Relaxed surfaces of PBe2O3N (P21/m)

Miller indices refer to the conventional cell with roughly a = 7.2 Å, b = 2.7 Å, c = 7.2 Å, beta = 120.0°. A slab's termination, or an adsorbate's site, needn't be the most stable one. Unless it was free, the lattice is the bulk crystal's, which may come from another functional.

A (001) slab (8 Be, 4 N, 12 O and 4 P atoms), relaxed in r2SCAN:
28
Lattice="2.7185 0 0 0 7.2505 0 0 0 24.7463" pbc="T T F"
Be 2.039 7.044 7.249
O 0.68 3.66 7.281
O 0.68 6.353 7.313
N 2.039 1.448 7.372
P 0.68 2.256 7.815
Be 0.68 5.002 8.106
O 2.039 4.974 9.108
O 0.68 2.304 9.398
Be 2.039 2.258 10.39
P 2.039 5.143 10.667
N 0.68 5.929 11.081
O 2.039 1.036 11.312
O 2.039 3.706 11.256
Be 0.68 0.383 11.715
Be 2.039 3.426 13.031
O 0.68 2.773 13.434
O 0.68 0.103 13.49
N 2.039 5.13 13.665
P 0.68 5.916 14.079
Be 0.68 1.551 14.356
O 2.039 1.505 15.348
O 0.68 6.085 15.638
Be 2.039 6.057 16.641
P 2.039 1.552 16.931
N 0.68 2.361 17.374
O 2.039 4.706 17.433
O 2.039 0.148 17.466
Be 0.68 4.015 17.497
